Relaxed structures: Cu10Sn3 with Pt on 6 of 20 Cu sites and Bi on 1 of 6 Sn sites

The cell and atoms relaxed within their starting symmetry. The learned potential PET-MAD chose the sites of any additives.

The crystal (BiCu14Pt6Sn5), relaxed in r2SCAN:
26
Lattice="7.4158 0.0223 0.0069 -3.6886 6.366 -0.0022 0.0069 0.0024 8.2382" pbc="T T T"
Cu -0.016 4.217 0.314
Pt 4.883 0.104 0.543
Pt 1.482 2.036 0.502
Pt 4.755 4.246 0.549
Bi -0.999 2.058 1.91
Cu 3.706 2.129 1.941
Sn 2.377 4.424 1.92
Sn -1.344 6.191 1.914
Cu 4.862 0.139 3.312
Cu 1.481 2.089 3.311
Cu 4.824 4.152 3.296
Cu 0.016 4.257 3.508
Cu 7.412 0.024 3.889
Cu 3.755 2.134 4.488
Pt 2.35 4.336 4.694
Pt -1.227 6.225 4.687
Pt -1.069 2.224 4.765
Sn 5.077 0.189 6.033
Sn 1.343 1.966 6.025
Sn 4.754 4.309 6.028
Cu 0.026 4.288 6.061
Cu -1.119 2.279 7.387
Cu 2.323 4.302 7.405
Cu -1.172 6.209 7.396
Cu 3.775 2.145 7.545
Cu 7.391 0.064 7.873
